Relaxed structures from a DFT study of C on Si's site near the interface of SiO2 on 4H-SiC(1-100)

They can include metastable forms and reference structures, such as a clean host or a free molecule. Learned potentials proposed many of the starting structures, and made any amorphous part.

A periodic cell (C81H4O69Si111, charge -2), relaxed in HSE06:
265
Lattice="12.3112 0 0 0 10.0772 0 -0.1149 0.7693 25.09" pbc="T T T"
Si 7.634 5.172 0.206
Si 4.537 5.279 0.187
C 7.777 7.076 0.214
C 4.615 7.192 0.172
H 3.047 10.023 0.18
Si 1.489 5.293 0.33
C 1.501 7.182 0.252
Si 10.759 5.144 0.374
C 10.755 7.036 0.387
Si 6.107 2.69 1.149
Si 3.038 2.784 1.127
C 9.161 4.54 1.139
C 6.083 4.576 1.059
Si 3.067 7.76 1.149
Si 6.176 7.77 1.071
Si -0.004 2.646 1.171
Si 9.195 2.695 1.24
C 0.001 4.532 1.185
C 3.045 4.676 1.192
Si 9.226 7.756 1.217
Si 12.293 7.757 1.203
C 3.055 9.628 1.204
C 12.247 9.636 1.206
C 6.178 9.653 1.17
C 9.203 9.652 1.193
Si 4.602 0.201 2.034
C 1.542 2.084 2.032
C 4.56 2.1 2.005
Si 1.513 0.191 2.054
Si 7.675 0.188 2.103
Si 10.735 0.184 2.109
C 7.643 2.084 2.07
C 10.755 2.078 2.074
Si 6.12 5.214 2.887
Si 9.191 5.209 2.929
C -0.009 7.097 2.949
C 3.067 7.134 2.923
C 6.16 7.113 2.856
Si 3.057 5.248 2.961
Si 12.296 5.197 2.961
C 9.22 7.105 2.955
Si 1.526 2.702 3.822
Si 4.581 2.706 3.805
Si 7.662 2.702 3.835
Si 10.753 2.699 3.84
C 1.525 4.592 3.844
C 4.596 4.597 3.809
C 7.653 4.59 3.801
C 10.739 4.586 3.815
Si 1.529 7.742 3.837
Si 4.615 7.748 3.795
Si 7.673 7.731 3.82
Si 10.763 7.728 3.845
C 1.514 9.631 3.821
C 4.605 9.637 3.804
C 7.678 9.62 3.846
C 10.749 9.617 3.852
Si -0.017 0.179 4.726
Si 3.06 0.177 4.708
Si 6.133 0.181 4.714
Si 9.214 0.177 4.737
C -0.017 2.076 4.702
C 3.055 2.075 4.697
C 6.121 2.076 4.684
C 9.21 2.073 4.705
Si 1.516 5.222 5.627
Si 4.601 5.223 5.595
Si 7.669 5.222 5.592
Si 10.747 5.221 5.601
C 1.528 7.115 5.604
C 4.61 7.118 5.569
C 7.675 7.112 5.578
C 10.761 7.11 5.597
Si -0.027 2.702 6.483
Si 3.052 2.697 6.477
Si 6.135 2.7 6.462
Si 9.218 2.7 6.487
C 3.063 4.588 6.494
C 6.131 4.586 6.463
C 9.213 4.583 6.466
C 12.278 4.589 6.49
Si -0.019 7.732 6.509
Si 3.074 7.731 6.496
Si 6.148 7.736 6.487
Si 9.218 7.736 6.481
C -0.017 9.624 6.483
C 3.058 9.622 6.476
C 6.138 9.626 6.469
C 9.222 9.628 6.489
C 1.504 2.069 7.347
C 4.598 2.068 7.318
C 7.672 2.079 7.334
C 10.759 2.086 7.374
Si 1.514 10.25 7.378
Si 4.602 10.247 7.361
Si 7.677 10.264 7.365
Si 10.764 10.266 7.388
Si 6.144 5.228 8.244
C 6.172 7.111 8.236
C 9.223 7.1 8.214
Si 3.066 5.215 8.293
Si 9.219 5.223 8.255
Si 12.26 5.228 8.285
C -0.033 7.112 8.266
C 3.08 7.107 8.276
Si 1.49 2.685 9.124
Si 4.607 2.693 9.078
Si 7.685 2.693 9.121
C 1.493 4.574 9.138
C 7.675 4.591 9.099
Si 1.508 7.723 9.147
C 1.513 9.614 9.147
C 4.606 9.6 9.117
C 7.67 9.64 9.103
C 10.791 9.644 9.132
Si 10.746 2.697 9.183
C 4.623 4.581 9.162
C 10.73 4.597 9.205
Si 4.662 7.713 9.154
Si 7.755 7.772 9.167
Si 10.683 7.77 9.184
C 3.06 2.029 9.894
C 6.119 2.054 9.939
C 9.204 2.026 9.983
Si 9.227 10.143 10.037
Si 3.07 10.204 10.004
Si 6.146 10.244 9.986
C -0.008 2.082 10.091
Si -0.022 10.253 10.071
Si 1.473 5.216 10.912
Si 7.709 5.274 10.854
C 1.5 7.104 10.919
C 4.735 7.093 10.941
C 7.849 7.193 10.928
C 10.602 7.201 10.947
Si 4.681 5.202 10.984
Si 10.679 5.295 11.02
C 9.224 8.016 11.062
Si 3.041 2.676 11.593
Si 6.102 2.648 11.695
Si 9.215 2.643 11.74
C 3.039 4.567 11.723
C 6.158 9.649 11.741
C 6.245 4.532 11.84
C 9.137 4.53 11.784
Si 3.133 7.669 11.758
Si 12.206 7.74 11.785
C 3.083 9.544 11.785
C 9.23 9.461 11.781
Si -0.036 2.717 11.913
C 12.245 4.635 11.914
Si 6.314 7.782 11.866
C -0.019 9.593 11.859
C 1.614 2.021 12.632
C 7.636 2.05 12.584
C 4.529 2.071 12.564
Si 4.62 10.248 12.63
C 10.709 1.991 12.656
Si 1.558 10.184 12.673
Si 7.699 10.22 12.655
Si 10.714 10.165 12.754
O 8.729 4.9 13.136
O 3.277 6.898 13.217
O -0.061 7.09 13.29
Si 2.973 5.31 13.425
Si 7.198 4.407 13.502
O 6.507 7.489 13.472
Si 0.059 5.501 13.597
H 10.612 2.353 13.688
O 7.355 2.779 13.827
O 2.13 2.487 13.917
H 4.64 9.81 14.04
Si 3.768 2.756 14.088
O 9.163 7.497 14.124
O 1.548 5.22 14.165
O 1.697 9.672 14.21
O 7.604 9.722 14.188
O 3.983 4.38 14.306
Si 7.781 8.076 14.449
O 10.847 9.864 14.365
O 11.396 5.073 14.812
O 6.627 5.023 14.852
O 4.199 2.083 15.47
Si 1.686 8.975 15.659
O 2.715 7.711 15.774
Si 11.104 9.408 15.885
O 0.164 8.515 15.985
O 7.411 7.99 16.082
Si 11.308 4.705 16.372
Si 6.089 5.153 16.353
O 5.02 6.377 16.41
O 10.984 3.121 16.485
O 9.865 8.792 16.694
O 2.231 10.083 16.735
O 11.503 0.628 16.78
Si 3.961 7.512 16.803
Si 4.183 2.842 16.893
O 5.465 3.791 16.983
O 2.932 3.852 17.08
O 10.114 5.478 17.123
O 4.579 9.019 17.05
O 0.425 4.939 17.156
O 7.391 5.304 17.254
Si 8.402 8.422 17.277
Si 11.675 2.035 17.456
O 0.911 2.433 17.714
Si 3.554 10.146 17.671
Si 1.514 3.93 17.823
O 4.14 1.566 17.9
Si 8.763 5.589 18.002
O 7.717 9.704 18.074
O 3.294 7.096 18.234
O 8.632 7.183 18.366
O 11.032 2.139 18.935
O 8.838 4.418 19.159
O 3.183 9.607 19.161
O 1.814 4.338 19.363
Si 3.354 8.04 19.543
Si 7.998 10.259 19.575
O 9.572 9.855 19.696
O 7.865 1.84 19.849
O 4.826 7.831 20.17
Si 8.549 3.305 20.324
O 11.716 8.22 20.369
Si 11.277 2.202 20.527
O 2.104 7.648 20.468
O 7.012 9.373 20.576
Si 10.681 9.422 20.775
Si 1.214 4.369 20.857
O 0.196 3.125 21.011
O 0.412 5.777 21.038
O 11.532 0.696 21.081
O 9.912 2.861 21.086
Si 0.633 7.384 21.065
Si 6.11 8.104 21.102
O 6.936 6.712 21.263
O 7.778 4.216 21.461
O 2.434 4.174 21.944
O 9.711 8.988 21.983
Si 7.799 5.679 22.18
O 9.244 6.444 22.367
O 0.646 7.904 22.582
O 5.481 8.331 22.567
Si 9.392 7.9 23.093
O 2.941 8.989 23.147
Si 2.743 4.523 23.497
Si 4.476 8.935 23.646
O 7.315 5.493 23.727
Si 1.412 8.796 23.667
O 0.767 10.303 23.701
O 4.093 5.43 23.763
O 4.979 10.497 23.753
O 7.656 0.902 23.88
O 10.499 0.872 23.915
O 1.46 5.43 23.918
O 8.019 8.244 23.932
H 10.696 5.506 24.05
O 10.666 8.113 24.073
Si 11.988 1.036 24.586
Si 6.182 1.118 24.575
Si 9.077 1.207 24.626
O 2.863 3.273 24.565
O -0.084 2.652 24.779
O 5.968 2.725 24.758
O 9.088 2.828 24.827

A periodic cell (C80H4O69Si112), relaxed in r2SCAN:
265
Lattice="12.3112 0 0 0 10.0772 0 -0.1149 0.7693 25.09" pbc="T T T"
C 4.599 7.2 0.138
Si 7.615 5.174 0.166
Si 4.527 5.289 0.166
C 7.755 7.078 0.184
C 1.482 7.187 0.223
H 3.021 10.034 0.159
Si 10.741 5.145 0.329
Si 1.473 5.297 0.296
C 10.735 7.037 0.356
C 6.07 4.581 1.039
Si 6.154 7.778 1.034
Si 6.087 2.697 1.122
Si 12.285 2.654 1.142
Si 3.019 2.786 1.107
C 9.143 4.542 1.107
Si 3.046 7.766 1.111
C 6.157 9.66 1.144
Si 9.174 2.699 1.207
C 12.292 4.538 1.155
C 3.026 4.68 1.169
Si 9.205 7.76 1.178
Si 12.272 7.762 1.166
C 3.031 9.634 1.183
C 12.222 9.64 1.178
C 9.182 9.655 1.161
Si 1.485 0.196 2.026
Si 4.581 0.206 2.004
C 1.518 2.089 2.015
C 4.542 2.104 1.989
Si 7.655 0.191 2.071
Si 10.711 0.186 2.078
C 7.624 2.087 2.051
C 10.732 2.081 2.055
C 6.132 7.117 2.833
Si 6.097 5.217 2.857
Si 9.167 5.21 2.893
Si 12.269 5.199 2.928
Si 3.03 5.25 2.929
C 3.036 7.138 2.897
C 9.193 7.106 2.927
C 12.271 7.1 2.924
Si 1.497 2.704 3.799
Si 4.555 2.707 3.78
Si 7.637 2.702 3.81
Si 10.726 2.699 3.816
C 1.495 4.594 3.823
C 4.569 4.597 3.785
C 7.63 4.589 3.78
C 10.713 4.587 3.795
Si 1.496 7.745 3.804
Si 7.648 7.732 3.787
Si 10.732 7.728 3.813
Si 4.582 7.751 3.759
C 1.48 9.633 3.806
C 4.576 9.639 3.786
C 7.654 9.62 3.829
C 10.719 9.617 3.837
Si 3.027 0.18 4.681
Si 6.107 0.182 4.686
Si 9.187 0.175 4.719
Si 12.26 0.18 4.708
C 3.027 2.077 4.684
C 6.096 2.074 4.672
C 9.185 2.072 4.701
C 12.265 2.077 4.696
C 4.564 7.116 5.543
Si 1.483 5.22 5.596
Si 4.563 5.219 5.559
Si 7.637 5.216 5.56
Si 10.716 5.216 5.573
C 1.486 7.115 5.588
C 7.643 7.109 5.562
C 10.726 7.107 5.584
Si 6.101 2.69 6.44
C 6.095 4.577 6.435
Si 6.098 7.735 6.431
Si 3.019 2.698 6.457
Si 9.187 2.691 6.474
Si 12.254 2.698 6.471
C 3.028 4.589 6.477
C 9.182 4.581 6.456
C 12.245 4.587 6.479
Si 3.029 7.735 6.465
Si 9.186 7.731 6.457
Si 12.256 7.735 6.48
C 3.016 9.624 6.462
C 6.106 9.621 6.457
C 9.192 9.619 6.494
C 12.252 9.623 6.487
C 1.473 2.073 7.35
C 4.564 2.067 7.313
C 7.641 2.056 7.335
Si 4.561 10.249 7.33
C 10.727 2.076 7.388
Si 7.644 10.246 7.354
Si 1.475 10.255 7.366
Si 10.726 10.256 7.396
Si 6.088 5.202 8.198
Si 9.181 5.205 8.232
C 6.091 7.097 8.186
C 9.184 7.103 8.228
Si 3.023 5.214 8.264
Si 12.237 5.214 8.261
C 3.021 7.109 8.257
C 12.245 7.108 8.266
C 7.626 4.548 9.046
Si 1.464 2.692 9.121
Si 4.566 2.692 9.069
Si 7.636 2.671 9.103
C 1.461 4.583 9.138
C 4.579 4.58 9.144
Si 1.473 7.739 9.15
Si 4.587 7.719 9.118
Si 7.623 7.721 9.059
Si 10.701 7.738 9.146
C 1.459 9.625 9.15
C 4.559 9.603 9.089
C 7.643 9.608 9.137
Si 10.728 2.695 9.179
C 10.701 4.587 9.186
C 10.73 9.625 9.197
C 3.026 2.041 9.911
C 6.081 2.052 9.951
C 9.175 2.057 10.025
Si 3.027 10.219 9.982
Si 6.078 10.245 9.978
C -0.038 2.094 10.113
Si 9.177 10.246 10.065
Si 12.262 10.271 10.119
Si 7.593 5.159 10.781
C 7.559 7.028 10.783
Si 1.454 5.238 10.907
C 1.46 7.129 10.939
C 4.627 7.097 10.906
Si 4.615 5.209 10.956
Si 10.692 5.229 10.986
C 10.672 7.133 10.956
Si 3.018 2.696 11.614
Si 9.017 7.691 11.628
Si 6.041 2.661 11.711
C 3.004 4.585 11.731
C 3.042 9.558 11.745
C 6.025 9.65 11.729
Si 9.187 2.646 11.805
C 6.172 4.53 11.83
C 9.087 4.552 11.752
Si 3.078 7.691 11.753
Si 6.163 7.78 11.797
Si 12.217 7.774 11.844
C 8.907 9.519 11.834
Si -0.017 2.764 11.924
C 12.241 4.649 11.91
C -0.003 9.644 11.939
C 4.49 2.085 12.593
C 7.583 2.094 12.624
Si 4.519 10.268 12.621
C 1.605 2.034 12.672
C 10.74 2.122 12.749
Si 1.607 10.196 12.699
Si 7.443 10.29 12.731
O 9.763 9.484 13.028
O 8.668 5.105 13.077
Si 11.076 10.422 13.149
O 3.273 6.931 13.21
O 12.123 7.08 13.331
O 6.695 7.48 13.344
Si 2.972 5.341 13.437
Si 7.141 4.518 13.486
Si 0.043 5.482 13.609
H 10.648 2.621 13.727
O 7.366 2.904 13.84
O 2.113 2.515 13.97
H 4.563 9.765 14.018
Si 3.759 2.777 14.143
O 1.539 5.277 14.165
O 1.823 9.615 14.199
O 3.972 4.409 14.32
O 7.274 9.83 14.269
O 11.412 10.251 14.721
O 11.393 4.962 14.799
O 6.561 5.143 14.82
Si 6.536 8.408 14.801
O 4.239 2.101 15.502
O 2.979 7.733 15.749
Si 1.923 8.969 15.678
O 7.656 7.896 15.933
O 0.421 8.493 16.106
Si 11.415 9.452 16.142
Si 11.453 4.553 16.371
Si 6.226 5.122 16.399
O 11.198 2.946 16.473
O 10.045 8.709 16.517
O 5.198 6.341 16.67
O 2.457 10.125 16.692
Si 4.132 7.526 16.888
Si 4.32 2.826 16.951
O 5.643 3.725 16.973
O 0.591 4.847 17.064
O 7.639 5.197 17.113
O 3.104 3.866 17.186
O 10.302 5.343 17.158
Si 8.582 8.38 17.176
O 4.746 9.015 17.262
O 11.666 10.54 17.302
Si 11.846 2.002 17.629
O 1.096 2.382 17.808
Si 3.677 10.158 17.769
Si 1.652 3.906 17.87
O 7.874 9.664 17.944
O 4.304 1.564 17.967
Si 8.927 5.522 17.988
O 3.271 7.13 18.225
O 8.796 7.139 18.258
O 11.137 2.351 19.028
O 8.923 4.409 19.188
O 3.151 9.629 19.211
O 1.812 4.364 19.405
Si 8.065 10.238 19.478
Si 3.336 8.044 19.561
O 9.643 9.867 19.626
O 7.922 1.821 19.768
O 4.824 7.832 20.15
Si 8.579 3.277 20.329
O 11.725 8.213 20.331
O 7.049 9.345 20.445
O 2.104 7.617 20.489
Si 11.307 2.235 20.631
Si 10.708 9.427 20.748
Si 1.219 4.381 20.903
O 11.564 0.695 21.081
O 0.385 5.771 21.064
Si 0.619 7.375 21.062
Si 6.13 8.111 21.05
O 9.897 2.818 21.168
O 0.222 3.135 21.16
O 6.942 6.709 21.218
O 7.764 4.198 21.431
O 2.485 4.192 21.93
O 9.696 8.994 21.928
Si 7.793 5.67 22.141
O 9.239 6.44 22.336
O 5.517 8.379 22.522
O 0.603 7.92 22.571
Si 9.38 7.908 23.047
O 2.933 8.966 23.098
Si 2.757 4.523 23.482
Si 1.403 8.803 23.635
Si 4.471 8.939 23.595
O 4.105 5.431 23.749
O 7.296 5.49 23.691
O 0.773 10.32 23.681
O 4.94 10.512 23.733
O 7.631 0.903 23.842
O 10.485 0.874 23.875
O 1.46 5.427 23.888
O 8.003 8.258 23.887
H 10.685 5.495 24.01
O 10.653 8.135 24.033
Si 6.157 1.126 24.539
Si 11.974 1.043 24.55
Si 9.057 1.207 24.581
O 2.858 3.268 24.551
O 5.95 2.736 24.732
O -0.105 2.662 24.752
O 9.067 2.829 24.796
